Relaxed point defects in CaNiVP2O9 (Pnma)

Each is one defect in a periodic cell, named by the atoms that it adds and removes. Nearby atoms may have rearranged, and its site needn't be the most stable one. Unless it was free, the lattice is the bulk crystal's, which may come from another functional.

One O vacancy (Ca16Ni16O143P32V16, net moment 2 μB), relaxed in r2SCAN+U:
223
Lattice="0 12.8042 0 14.1089 12.8042 0 0 12.8042 -14.6959" pbc="T T T"
Ni 14.063 32.008 -14.671
Ni 14.063 35.214 -14.671
O 7.207 20.807 -14.615
O 6.855 23.995 -14.634
Ni 14.068 25.611 -14.641
Ni 14.068 28.807 -14.641
O 6.855 30.423 -14.634
O 7.275 27.209 -14.532
O 10.282 27.209 -14.387
O 10.29 33.611 -14.405
O 1.81 16.326 -13.862
O 1.801 18.864 -13.862
O 1.801 22.749 -13.862
O 1.81 25.287 -13.862
P 2.655 17.6 -13.812
Ca 3.046 20.807 -13.779
P 2.655 24.013 -13.812
Ca 3.091 27.209 -13.836
O 5.169 19.594 -13.694
O 5.169 22.019 -13.694
O 5.192 25.997 -13.721
O 5.192 28.421 -13.721
P 6.12 20.807 -13.568
O 13.165 24.004 -13.627
O 13.165 30.413 -13.627
V 5.357 17.607 -13.5
V 5.357 24.006 -13.5
P 6.133 27.209 -13.548
O 13.843 33.611 -13.446
O 13.922 27.209 -13.343
O 10.574 24.002 -13.132
O 10.574 30.416 -13.132
O 3.536 17.597 -12.53
O 3.536 24.016 -12.53
O 6.77 20.807 -12.185
V 12.382 23.999 -12.144
O 6.711 27.209 -12.131
V 12.382 30.418 -12.144
P 13.173 33.611 -12.07
O 6.092 17.589 -11.99
O 12.219 22.016 -11.953
O 6.092 24.024 -11.99
O 12.19 25.996 -11.971
P 13.135 27.209 -12.028
O 12.19 28.422 -11.971
O 12.219 32.402 -11.953
Ca 10.097 20.807 -11.894
P 9.689 24.006 -11.851
Ca 10.075 27.209 -11.897
P 9.689 30.412 -11.851
O 8.837 18.875 -11.804
O 8.837 22.738 -11.804
O 8.833 25.273 -11.806
O 8.833 29.145 -11.806
O 3.377 14.405 -11.309
O 3.256 20.807 -11.244
Ni 7.016 19.207 -10.967
O 0.138 20.807 -11.01
Ni 7.016 22.407 -10.967
O 13.893 24.018 -11.01
O 13.893 30.4 -11.01
Ni 7.017 16.012 -10.944
Ni 7.017 25.602 -10.944
O 14.098 27.209 -10.837
O 10.789 24.007 -10.747
O 10.789 30.411 -10.747
V 1.742 14.405 -10.152
O 1.794 12.421 -10.071
P 4.363 14.405 -10.081
O 1.794 16.388 -10.071
Ca 3.937 17.619 -10.122
O 1.815 18.815 -10.071
O 5.186 19.54 -10.149
P 4.333 20.807 -10.117
O 5.186 22.074 -10.149
O 1.815 22.798 -10.071
Ca 3.937 23.994 -10.122
O 5.198 15.676 -10.049
O 5.198 25.938 -10.049
P 0.854 11.194 -9.95
P 0.854 17.615 -9.95
O 7.886 20.807 -9.925
O 7.914 27.209 -9.915
V 1.626 20.807 -9.85
O 7.268 17.61 -9.744
O 7.268 24.003 -9.744
O 10.455 20.807 -9.489
O 10.5 27.209 -9.481
O 3.314 14.405 -8.915
O 3.43 20.807 -8.852
O 0.194 11.177 -8.575
O 0.194 17.633 -8.575
P 7.934 17.608 -8.366
O 0.862 20.807 -8.362
V 8.68 20.807 -8.45
P 7.934 24.005 -8.366
V 8.713 27.209 -8.443
O 8.883 16.395 -8.246
O 8.879 18.821 -8.244
O 12.234 19.545 -8.218
P 11.38 20.807 -8.241
O 12.234 22.068 -8.218
O 8.879 22.793 -8.244
O 8.883 25.218 -8.246
O 12.279 25.941 -8.213
P 11.423 27.209 -8.233
O 12.279 28.476 -8.213
Ca 11.011 17.614 -8.085
Ca 11.011 24 -8.085
O 3.766 11.202 -7.616
O 3.766 17.607 -7.616
O 6.855 17.614 -7.307
Ni 14.042 19.216 -7.325
O 7.193 20.807 -7.278
Ni 14.042 22.398 -7.325
O 6.855 24 -7.307
Ni 13.988 25.448 -7.258
Ni 13.988 28.97 -7.258
O 7.271 14.405 -7.232
O 10.314 20.807 -7.096
O 10.362 27.209 -7.089
O 1.804 12.51 -6.642
O 1.804 16.299 -6.642
O 1.805 9.966 -6.535
P 2.655 11.231 -6.526
P 2.655 17.579 -6.526
O 1.805 18.843 -6.535
O 5.194 13.198 -6.388
O 5.194 15.612 -6.388
Ca 3.024 20.807 -6.437
Ca 3.096 14.405 -6.252
O 13.137 17.679 -6.348
O 5.158 19.594 -6.342
O 5.158 22.02 -6.342
O 13.137 23.934 -6.348
O 13.893 27.209 -6.25
V 5.357 11.209 -6.17
P 6.146 14.405 -6.228
V 5.357 17.6 -6.17
P 6.111 20.807 -6.225
O 13.805 20.807 -6.104
O 10.555 17.589 -5.737
O 10.555 24.025 -5.737
O 3.518 11.291 -5.231
O 3.518 17.518 -5.231
O 6.736 14.405 -4.819
V 12.387 17.622 -4.761
O 6.778 20.807 -4.847
V 12.387 23.991 -4.761
P 13.246 27.209 -4.837
O 6.094 11.216 -4.665
O 12.301 15.603 -4.688
O 6.094 17.594 -4.665
P 13.153 20.807 -4.715
O 12.301 26.011 -4.688
O 12.203 19.608 -4.57
O 12.203 22.006 -4.57
Ca 10.188 14.405 -4.531
P 9.684 17.58 -4.454
Ca 10.102 20.807 -4.53
P 9.684 24.033 -4.454
O 8.836 12.503 -4.417
O 8.836 16.307 -4.417
O 8.842 18.856 -4.398
O 8.842 22.758 -4.398
O 3.225 8.003 -3.898
O 3.262 14.405 -3.882
O 0.272 14.405 -3.831
O 0.158 8.003 -3.687
Ni 7.002 9.605 -3.62
Ni 7.003 12.809 -3.605
Ni 7.003 16.001 -3.605
O 13.92 17.599 -3.643
Ni 7.002 19.205 -3.62
O 13.92 24.014 -3.643
O 10.778 17.558 -3.345
O 10.778 24.055 -3.345
P 4.312 8.003 -2.78
O 5.163 9.27 -2.824
Ca 3.92 11.202 -2.767
O 5.172 13.135 -2.77
O 5.172 15.674 -2.77
Ca 3.92 17.608 -2.767
O 5.163 19.539 -2.824
O 1.814 6.009 -2.668
O 1.814 9.996 -2.668
O 1.816 12.42 -2.668
P 4.328 14.405 -2.743
O 1.816 16.39 -2.668
P 0.858 4.798 -2.565
P 0.858 11.207 -2.565
O 7.877 20.807 -2.576
V 1.612 8.003 -2.5
V 1.607 14.405 -2.502
O 7.858 14.405 -2.542
O 7.212 11.203 -2.385
O 7.212 17.606 -2.385
O 10.492 14.405 -2.079
O 10.473 20.807 -2.097
O 3.422 8.003 -1.506
O 3.401 14.405 -1.495
O 0.178 4.792 -1.193
O 0.178 11.214 -1.193
V 8.68 14.405 -1.086
V 8.674 20.807 -1.104
O 0.836 8.003 -1.014
P 7.909 11.2 -1.022
O 0.781 14.405 -1.044
P 7.909 17.609 -1.022
O 8.861 9.99 -0.921
Ca 10.979 11.203 -0.863
O 8.858 12.412 -0.915
O 8.858 16.397 -0.915
Ca 10.979 17.606 -0.863
O 8.861 18.819 -0.921
P 11.378 14.405 -0.8
O 12.227 19.54 -0.789
P 11.375 20.807 -0.83
O 12.227 22.074 -0.789
O 12.231 13.14 -0.743
O 12.231 15.669 -0.743
O 3.758 4.795 -0.219
O 3.758 11.21 -0.219

One V vacancy (Ca16Ni16O144P32V15, net moment 1 μB), relaxed in r2SCAN+U:
223
Lattice="0 12.8042 0 14.1089 12.8042 0 0 12.8042 -14.6959" pbc="T T T"
O 6.831 24.009 -14.682
Ni 14.075 35.173 -14.654
Ni 14.078 25.653 -14.637
O 7.238 27.199 -14.594
Ni 14.023 28.895 -14.589
O 6.857 30.384 -14.621
Ni 14.021 31.924 -14.605
O 7.265 20.831 -14.541
O 10.317 27.206 -14.414
O 10.331 33.6 -14.41
O 1.829 16.332 -13.93
O 1.829 18.882 -13.941
P 2.662 17.607 -13.847
O 5.167 22.029 -13.756
O 1.797 22.732 -13.815
P 2.647 24.007 -13.783
O 1.797 25.28 -13.802
Ca 3.079 27.211 -13.763
O 5.195 19.601 -13.706
Ca 3.075 20.803 -13.747
O 5.179 25.981 -13.724
O 5.188 28.402 -13.69
O 13.244 30.414 -13.699
P 6.122 20.827 -13.558
O 13.258 24.007 -13.565
P 6.136 27.187 -13.566
V 5.349 17.596 -13.507
V 5.364 24.004 -13.507
O 13.695 33.572 -13.459
O 13.728 27.254 -13.419
O 10.368 30.455 -13.286
O 10.789 23.958 -13.021
O 3.521 17.614 -12.555
O 3.558 24 -12.519
O 8.484 18.892 -12.245
O 6.756 27.152 -12.17
O 6.667 20.874 -12.131
V 12.512 24.005 -12.095
P 9.453 30.484 -12.091
O 5.989 17.585 -11.95
O 6.158 23.987 -12.023
P 13.212 27.218 -11.973
O 8.714 29.123 -11.985
P 13.275 33.619 -11.984
Ca 10.153 20.503 -11.88
O 12.373 25.878 -11.861
Ca 10.103 27.3 -11.879
O 12.444 22.149 -11.824
O 9.006 22.653 -11.774
P 9.817 23.946 -11.77
O 8.966 25.212 -11.821
O 12.221 28.302 -11.627
O 12.322 32.538 -11.561
O 3.382 14.351 -11.19
O 0.229 17.601 -11.223
O 0.454 20.866 -11.176
O 3.417 20.882 -11.174
O 0.323 14.374 -11.065
Ni 7.048 15.977 -10.989
Ni 6.98 19.2 -11.031
Ni 7.101 22.429 -10.978
O 14.023 24.041 -11.041
Ni 7.113 25.578 -10.978
O 10.206 30.778 -10.792
O 10.885 23.986 -10.643
Ca 12.276 30.367 -10.263
O 5.296 15.616 -10.051
Ca 4.145 17.597 -10.111
Ca 3.999 24.002 -10.103
O 5.302 25.886 -10.086
O 1.887 12.417 -9.996
P 4.449 14.349 -10.047
O 2.074 16.389 -9.951
P 1.121 17.613 -10.035
O 2.073 18.839 -9.961
O 5.287 19.584 -10.002
P 4.457 20.863 -10.011
O 5.324 22.121 -10.018
O 1.881 22.811 -10.002
O 8.01 27.174 -9.963
P 0.941 11.215 -9.906
V 1.767 20.808 -9.852
O 7.971 20.772 -9.901
V 1.756 14.418 -9.847
O 7.324 17.62 -9.814
O 7.432 23.992 -9.783
O 10.536 27.231 -9.47
O 10.433 20.781 -9.37
O 3.527 14.329 -8.798
O 3.512 20.888 -8.776
O 0.247 17.617 -8.731
O 0.174 11.205 -8.584
V 8.769 27.237 -8.465
O 0.921 14.41 -8.389
P 7.965 17.579 -8.427
V 8.748 20.705 -8.446
O 0.861 20.814 -8.437
P 8.027 23.982 -8.371
O 8.885 16.391 -8.277
O 12.298 19.471 -8.264
O 12.349 28.55 -8.303
O 8.784 18.9 -8.228
O 8.943 22.737 -8.226
Ca 11.093 24.034 -8.182
O 8.969 25.193 -8.212
P 11.469 27.308 -8.228
P 11.433 20.709 -8.14
O 12.24 22.012 -8.116
O 12.301 26.011 -8.148
O 3.809 11.199 -7.577
O 3.855 17.615 -7.587
Ni -0.001 9.583 -7.357
Ni 0.011 12.834 -7.352
Ni 0.038 16.021 -7.443
O 6.857 17.592 -7.387
Ni 0.028 19.199 -7.448
O 6.894 23.986 -7.368
O 7.267 14.391 -7.304
O 7.298 20.863 -7.316
O 10.404 27.302 -7.082
O 10.368 20.696 -7.004
O 1.868 16.357 -6.58
O 1.867 18.881 -6.595
O 1.845 9.932 -6.54
P 2.704 11.198 -6.477
O 1.847 12.464 -6.531
P 2.728 17.619 -6.513
Ca 3.108 14.404 -6.411
O 5.284 19.601 -6.381
Ca 3.123 20.813 -6.389
O 5.243 13.196 -6.343
O 5.239 15.614 -6.347
O 13.291 17.611 -6.273
O 5.263 22.019 -6.347
O 13.223 24.007 -6.291
V 5.421 11.215 -6.185
P 6.2 14.408 -6.24
V 5.428 17.598 -6.186
P 6.21 20.816 -6.234
O 13.884 20.763 -6.15
O 13.909 27.26 -6.133
O 10.643 24.009 -5.773
O 10.754 17.609 -5.51
O 3.59 11.194 -5.197
O 3.59 17.629 -5.214
O 6.881 14.417 -4.867
V 12.471 17.606 -4.865
O 6.912 20.796 -4.877
P 13.237 20.787 -4.767
V 12.45 24.011 -4.805
P 13.237 27.233 -4.763
O 6.197 11.205 -4.702
O 6.212 17.611 -4.701
O 12.27 26.036 -4.658
Ca 10.145 14.405 -4.598
O 12.298 15.672 -4.64
O 12.301 19.544 -4.63
O 12.273 21.983 -4.645
Ca 10.148 20.813 -4.516
P 9.751 24.011 -4.498
O 8.906 12.474 -4.444
O 8.904 22.744 -4.439
O 8.962 16.344 -4.289
O 8.959 18.867 -4.285
P 9.813 17.606 -4.221
O 3.25 8.02 -3.924
O 3.239 14.389 -3.92
O 0.194 7.99 -3.706
O 0.171 14.42 -3.679
O 13.929 17.604 -3.742
Ni 7.056 9.605 -3.627
Ni 7.051 12.809 -3.634
Ni 7.05 16.003 -3.609
Ni 7.055 19.205 -3.601
O 13.871 24.012 -3.58
O 10.859 24.009 -3.396
O 10.881 17.608 -3.129
O 5.193 9.278 -2.855
O 5.189 13.132 -2.854
O 5.181 15.667 -2.871
O 5.188 19.548 -2.871
P 4.339 8.012 -2.811
P 4.334 14.397 -2.813
Ca 3.955 17.607 -2.755
O 1.806 6.013 -2.727
O 1.807 9.996 -2.682
Ca 3.928 11.205 -2.743
O 1.809 12.416 -2.682
O 1.808 16.394 -2.729
P 0.865 4.8 -2.605
O 7.885 14.381 -2.561
V 1.634 8.004 -2.482
P 0.861 11.207 -2.537
V 1.632 14.406 -2.476
O 7.876 20.831 -2.541
O 7.273 11.206 -2.412
O 7.188 17.603 -2.371
O 10.498 14.356 -2.111
O 10.486 20.852 -2.105
O 3.448 8.002 -1.533
O 3.447 14.407 -1.531
O 0.144 4.797 -1.278
O 0.22 11.208 -1.148
V 8.698 14.409 -1.094
V 8.693 20.8 -1.073
O 0.845 8.021 -1.019
P 7.926 11.204 -1.026
O 0.853 14.388 -1.005
P 7.909 17.6 -1.013
O 8.878 9.997 -0.894
Ca 10.986 11.203 -0.942
O 8.879 12.41 -0.896
O 8.856 16.387 -0.944
O 8.841 18.824 -0.937
O 12.257 19.555 -0.854
O 12.248 13.114 -0.775
P 11.402 14.394 -0.842
O 12.253 15.652 -0.829
P 11.405 20.813 -0.846
O 12.245 22.097 -0.795
Ca 11.011 17.604 -0.693
O 3.792 4.797 -0.238
O 3.721 11.21 -0.216

One interstitial O atom (Ca16Ni16O145P32V16), relaxed in r2SCAN+U with the lattice free:
225
Lattice="0.0101 12.7959 -0.0043 14.1474 12.807 0.0036 -0.0131 -6.3929 -14.688" pbc="T T T"
Ni 0.004 -3.204 -14.68
Ni -0.002 -0.004 -14.687
Ni -0.004 3.189 -14.687
Ni 0.003 6.396 -14.689
O 10.355 8.006 -14.437
O 10.364 14.419 -14.432
O 1.838 -2.865 -13.855
O 1.834 -0.331 -13.862
O 1.844 3.529 -13.883
O 1.84 6.063 -13.879
P 2.69 -1.596 -13.827
Ca 3.098 1.596 -13.83
P 2.695 4.797 -13.844
O 5.219 6.794 -13.764
Ca 3.082 7.999 -13.775
O 5.224 9.21 -13.762
O 5.224 0.4 -13.745
O 5.22 2.819 -13.74
O 13.24 17.6 -13.651
P 6.174 1.61 -13.625
V 5.403 4.804 -13.559
P 6.177 8.002 -13.638
V 5.407 11.203 -13.579
O 13.243 11.206 -13.647
O 13.905 8.003 -13.455
O 13.909 14.403 -13.463
O 10.641 4.807 -13.141
O 10.655 11.205 -13.146
O 3.598 -1.594 -12.562
O 3.595 4.805 -12.573
O 6.85 1.609 -12.252
O 6.841 8 -12.259
V 12.465 11.204 -12.166
V 12.468 17.604 -12.168
O 6.187 4.812 -12.079
P 13.23 8.005 -12.084
O 6.206 11.196 -12.106
P 13.231 14.404 -12.091
O 12.276 6.796 -11.968
O 12.279 9.217 -11.971
O 12.281 13.194 -11.974
O 12.281 15.616 -11.976
P 9.755 4.806 -11.862
Ca 10.16 8.005 -11.903
P 9.763 11.205 -11.872
Ca 10.167 14.404 -11.914
O 8.904 3.539 -11.806
O 8.903 6.073 -11.812
O 8.909 9.938 -11.827
O 8.914 12.474 -11.821
O 3.243 1.6 -11.325
O 3.264 7.997 -11.292
O 0.151 1.601 -11.026
Ni 7.055 3.206 -11.015
Ni 7.056 6.405 -11.018
O 0.164 7.995 -11.029
Ni 7.059 9.605 -11.033
O 13.943 11.206 -11.001
Ni 7.066 12.801 -11.033
O 13.96 17.605 -11.019
O 10.855 11.203 -10.758
O 10.862 17.604 -10.758
O 5.198 0.334 -10.267
O 5.194 2.869 -10.264
P 4.346 1.601 -10.226
O 5.211 6.738 -10.225
P 4.359 8.004 -10.18
O 5.21 9.272 -10.235
O 1.824 -0.387 -10.071
O 1.831 3.586 -10.069
Ca 3.955 4.808 -10.142
O 1.831 6.008 -10.063
O 1.837 9.988 -10.071
Ca 3.956 11.2 -10.142
P 0.878 4.797 -9.953
O 7.939 8.009 -9.979
P 0.873 -1.599 -9.948
V 1.642 1.599 -9.885
V 1.653 7.999 -9.875
O 7.922 14.403 -9.947
O 7.246 4.803 -9.771
O 7.267 11.204 -9.798
O 10.538 8.012 -9.481
O 10.544 14.407 -9.468
O 3.464 1.595 -8.944
O 3.469 8.007 -8.903
O 0.205 -1.597 -8.572
O 0.194 4.793 -8.585
V 8.728 8.006 -8.5
V 8.731 14.4 -8.477
O 0.89 1.598 -8.383
P 7.954 4.812 -8.412
O 0.871 8.006 -8.399
P 7.953 11.205 -8.429
O 8.915 6.018 -8.33
O 8.902 9.993 -8.316
Ca 11.028 11.204 -8.255
O 8.912 12.409 -8.323
O 8.909 16.393 -8.307
Ca 11.04 17.601 -8.265
P 11.431 8.009 -8.204
O 12.285 9.274 -8.159
P 11.435 14.403 -8.19
O 12.29 19.535 -8.165
O 12.289 13.137 -8.141
O 12.292 15.666 -8.134
O 3.806 4.822 -7.641
O 3.799 11.208 -7.614
O 6.888 11.212 -7.355
Ni 14.131 19.206 -7.358
O 6.914 4.841 -7.314
O 7.262 8.002 -7.316
Ni 14.13 9.608 -7.346
Ni 14.131 12.807 -7.332
Ni 14.138 16.005 -7.334
O 7.323 14.37 -7.229
O 10.337 8.01 -7.094
O 10.337 14.399 -7.084
O 1.827 -0.344 -6.566
Ca 3.068 1.6 -6.598
O 1.851 3.555 -6.599
O 1.84 6.087 -6.599
O 1.85 9.922 -6.563
O 5.237 2.835 -6.484
P 2.695 4.823 -6.546
Ca 3.107 8.001 -6.454
P 2.694 11.194 -6.51
O 5.226 6.795 -6.388
O 5.225 9.221 -6.404
O 5.221 13.206 -6.398
P 6.173 8.01 -6.272
O 13.255 11.196 -6.296
P 6.169 14.418 -6.253
O 13.275 17.608 -6.292
V 5.399 4.806 -6.198
V 5.399 11.214 -6.203
O 13.953 14.408 -6.072
O 13.909 20.804 -6.129
O 10.675 17.624 -5.851
O 10.651 11.171 -5.834
O 3.571 4.845 -5.262
O 3.58 11.193 -5.231
O 6.816 8.014 -4.884
V 12.449 11.198 -4.828
O 6.743 14.443 -4.83
V 12.463 17.604 -4.827
P 13.243 20.798 -4.751
O 6.095 4.742 -4.664
O 6.145 11.224 -4.699
O 12.235 13.187 -4.692
P 13.197 14.395 -4.739
O 12.253 15.615 -4.662
O 8.887 6.085 -4.567
Ca 10.162 8.006 -4.563
O 12.283 9.213 -4.622
P 9.744 11.194 -4.571
O 8.892 12.464 -4.562
Ca 10.142 14.403 -4.559
O 8.904 16.345 -4.586
P 9.754 17.616 -4.598
O 12.289 19.59 -4.636
O 8.888 9.93 -4.517
O 2.76 1.463 -4.212
O 3.954 2.258 -3.958
O 3.28 7.992 -3.938
Ni 7.069 6.415 -3.686
O 0.175 7.98 -3.698
Ni 7.06 9.605 -3.672
Ni 7.098 12.805 -3.682
O 0.015 1.551 -3.582
O 13.906 11.206 -3.629
Ni 7.147 16.024 -3.634
O 13.912 17.599 -3.619
O 10.821 17.61 -3.458
O 10.822 11.209 -3.443
Ca 3.974 4.734 -2.879
O 5.218 6.719 -2.864
O 5.213 9.267 -2.858
O 1.813 3.562 -2.753
O 1.845 5.987 -2.753
P 4.37 7.991 -2.819
Ca 3.948 11.228 -2.82
O 5.291 13.156 -2.77
O 1.824 9.97 -2.743
O 1.812 12.386 -2.712
O 8.07 14.389 -2.67
V 1.589 1.574 -2.555
P 0.883 4.785 -2.606
O 7.985 7.995 -2.638
P 0.866 11.173 -2.599
P 4.643 14.514 -2.585
V 1.663 7.978 -2.541
O 7.348 11.206 -2.473
O 7.449 17.649 -2.502
O 5.556 15.699 -2.358
O 10.589 14.406 -2.132
O 10.572 20.794 -2.134
O 3.47 7.989 -1.55
O 3.47 14.411 -1.61
O 0.26 4.791 -1.208
O 0.224 11.171 -1.211
V 8.753 8.005 -1.147
P 7.988 11.202 -1.083
V 8.776 14.4 -1.144
P 8.012 17.618 -1.082
O 0.902 1.601 -1.013
O 0.897 7.979 -1.05
O 8.936 9.99 -0.954
Ca 11.058 11.199 -0.889
O 8.941 12.411 -0.949
P 11.473 14.401 -0.855
O 8.943 16.393 -0.938
Ca 11.067 17.598 -0.89
O 8.962 18.822 -0.902
P 11.466 20.798 -0.86
O 12.316 13.13 -0.803
O 12.321 15.669 -0.798
O 12.315 19.528 -0.811
O 12.321 22.063 -0.823
O 3.783 4.797 -0.264
O 3.794 11.197 -0.276
O 6.876 17.612 -0.09
O 7.261 8.013 0.001
O 6.892 11.199 -0.046
O 7.271 14.385 -0.007

One interstitial H atom (Ca16HNi16O144P32V16, net moment 1 μB), relaxed in r2SCAN+U with the lattice free:
225
Lattice="0 12.7984 0 14.1396 12.7984 -0.0064 0.0068 -6.3992 -14.698" pbc="T T T"
O 7.247 1.603 -14.684
O 7.247 7.988 -14.684
O 10.356 7.997 -14.45
O 10.356 14.392 -14.45
O 1.839 -2.871 -13.9
P 2.691 -1.604 -13.851
O 1.839 -0.337 -13.9
O 1.838 3.528 -13.896
P 2.69 4.796 -13.852
O 1.838 6.063 -13.896
Ca 3.097 1.596 -13.816
Ca 3.097 7.995 -13.816
O 5.218 0.387 -13.747
O 5.217 2.808 -13.745
O 5.217 6.783 -13.745
O 5.218 9.204 -13.747
O 13.243 11.195 -13.673
O 13.225 17.594 -13.7
P 6.169 1.597 -13.627
V 5.397 4.796 -13.559
P 6.169 7.994 -13.627
V 5.394 11.195 -13.559
O 13.894 7.998 -13.507
O 13.894 14.392 -13.507
O 10.651 4.796 -13.17
O 10.658 11.195 -13.155
O 3.582 -1.604 -12.574
O 3.584 4.796 -12.578
O 6.837 1.595 -12.249
O 6.837 7.996 -12.249
V 12.474 11.195 -12.184
V 12.475 17.594 -12.204
O 6.171 4.796 -12.071
P 13.245 7.994 -12.122
O 6.18 11.195 -12.078
P 13.245 14.395 -12.122
O 12.294 6.782 -11.995
O 12.294 9.204 -11.989
O 12.294 13.185 -11.989
O 12.294 15.608 -11.995
P 9.763 4.796 -11.893
Ca 10.174 7.995 -11.917
P 9.768 11.195 -11.878
Ca 10.174 14.395 -11.917
O 8.912 3.528 -11.839
O 8.912 6.063 -11.839
O 8.917 9.927 -11.834
O 8.917 12.463 -11.834
O 3.284 1.589 -11.291
O 3.284 8.002 -11.291
O 0.195 1.602 -11.072
O 0.195 7.989 -11.072
O 13.993 17.594 -11.088
Ni 7.065 3.194 -11.029
Ni 7.065 6.397 -11.029
Ni 7.068 9.597 -11.03
O 13.95 11.195 -11.017
Ni 7.068 12.793 -11.03
O 10.864 11.195 -10.768
O 10.862 17.594 -10.784
O 5.225 0.323 -10.215
P 4.372 1.59 -10.174
O 5.225 2.857 -10.218
Ca 3.979 4.796 -10.164
O 5.225 6.734 -10.218
P 4.372 8.001 -10.174
O 5.225 9.268 -10.215
O 1.842 -0.394 -10.081
O 1.855 3.584 -10.084
O 1.855 6.007 -10.084
O 1.842 9.985 -10.081
Ca 3.96 11.195 -10.146
P 0.891 -1.604 -9.956
P 0.9 4.796 -9.99
O 7.958 7.997 -9.985
O 7.958 14.392 -9.985
V 1.667 1.595 -9.893
V 1.667 7.996 -9.893
O 7.281 4.796 -9.802
O 7.303 11.195 -9.81
O 10.553 7.973 -9.477
O 10.553 14.416 -9.477
O 3.474 1.59 -8.902
O 3.474 8.001 -8.902
O 0.226 -1.604 -8.577
O 0.192 4.796 -8.636
V 8.74 7.998 -8.503
V 8.74 14.392 -8.503
O 0.872 1.582 -8.419
P 7.967 4.796 -8.434
O 0.872 8.009 -8.419
P 7.972 11.195 -8.434
O 8.919 6.006 -8.327
O 8.926 9.985 -8.317
O 8.926 12.405 -8.317
O 8.919 16.384 -8.327
Ca 11.012 17.594 -8.329
P 11.439 7.982 -8.196
O 12.295 9.246 -8.164
Ca 11.052 11.195 -8.235
O 12.295 13.143 -8.164
P 11.439 14.408 -8.196
O 12.278 15.685 -8.13
O 12.278 19.503 -8.13
O 3.856 4.796 -7.659
O 3.787 11.195 -7.617
Ni 0.016 3.192 -7.39
O 6.914 4.796 -7.354
Ni 0.016 6.399 -7.39
O 6.897 11.195 -7.374
Ni 14.137 12.798 -7.358
Ni 14.137 22.389 -7.358
O 7.273 7.999 -7.323
O 7.273 14.39 -7.323
O 10.341 7.998 -7.089
O 10.341 14.391 -7.089
O 1.899 3.529 -6.618
P 2.754 4.796 -6.565
O 1.899 6.062 -6.618
O 1.844 -0.336 -6.545
Ca 3.118 1.583 -6.464
Ca 3.118 8.008 -6.464
O 1.844 9.927 -6.545
P 2.696 11.195 -6.502
O 5.237 2.806 -6.406
O 5.237 6.785 -6.406
O 5.229 9.208 -6.415
O 5.229 13.182 -6.415
P 6.182 7.999 -6.28
O 13.242 11.195 -6.327
P 6.182 14.39 -6.28
V 5.427 4.796 -6.209
V 5.408 11.195 -6.216
O 13.581 17.594 -6.224
O 13.905 14.407 -6.137
O 13.905 20.781 -6.137
O 10.658 11.195 -5.813
O 10.662 17.594 -5.782
H 0.233 4.796 -5.654
O 3.607 4.796 -5.265
O 3.594 11.195 -5.23
O 6.825 8.006 -4.893
O 6.825 14.384 -4.893
V 12.475 11.195 -4.836
P 13.243 14.398 -4.756
P 13.243 20.79 -4.756
O 6.163 4.796 -4.705
O 6.179 11.195 -4.73
V 12.336 17.594 -4.669
Ca 10.165 7.993 -4.564
O 12.304 9.214 -4.639
O 12.304 13.176 -4.639
Ca 10.165 14.397 -4.564
O 12.273 15.59 -4.603
O 12.273 19.598 -4.603
O 8.865 6.07 -4.549
O 8.914 9.927 -4.492
P 9.767 11.195 -4.537
O 8.914 12.462 -4.492
O 8.865 16.319 -4.549
P 9.705 17.594 -4.545
O 3.292 1.594 -3.935
O 3.292 7.997 -3.935
O 0.194 1.614 -3.703
Ni 7.059 6.403 -3.678
O 0.194 7.977 -3.703
Ni 7.071 9.6 -3.678
O 13.96 11.195 -3.68
Ni 7.071 12.79 -3.678
Ni 7.059 15.986 -3.678
O 14.077 17.594 -3.739
O 10.859 11.195 -3.424
O 10.723 17.594 -3.358
O 5.23 9.271 -2.862
O 5.23 13.118 -2.862
Ca 3.993 4.796 -2.791
O 5.23 6.736 -2.846
P 4.378 8.004 -2.814
Ca 3.962 11.195 -2.792
P 4.378 14.385 -2.814
O 5.23 15.653 -2.846
O 1.892 3.583 -2.684
O 1.892 6.008 -2.684
O 1.846 9.983 -2.733
O 1.846 12.406 -2.733
P 0.932 4.796 -2.606
O 7.957 7.993 -2.634
P 0.896 11.195 -2.614
O 7.957 14.397 -2.634
V 1.673 1.598 -2.531
V 1.673 7.993 -2.531
O 7.304 11.195 -2.458
O 7.319 17.594 -2.471
O 10.531 14.397 -2.14
O 10.531 20.791 -2.14
O 3.48 8.016 -1.544
O 3.48 14.373 -1.544
O 0.214 4.796 -1.252
O 0.228 11.195 -1.238
O 0.887 1.593 -1.053
O 0.887 7.998 -1.053
V 8.726 7.996 -1.146
P 7.959 11.195 -1.076
V 8.726 14.394 -1.146
P 7.95 17.594 -1.078
O 8.91 9.984 -0.952
O 8.91 12.406 -0.952
Ca 11.035 11.195 -0.904
P 11.434 14.398 -0.873
O 8.895 16.382 -0.935
Ca 11.007 17.594 -0.867
O 8.895 18.806 -0.935
P 11.434 20.79 -0.873
O 12.287 13.131 -0.838
O 12.283 15.668 -0.835
O 12.283 19.52 -0.835
O 12.287 22.056 -0.838
O 3.783 4.796 -0.261
O 3.778 11.195 -0.266
O 6.873 11.195 -0.026
Ni 14.13 12.797 -0.027
Ni 14.129 15.998 -0.028
O 6.845 17.594 -0.049
Ni 14.129 19.19 -0.028
Ni 14.13 22.391 -0.027
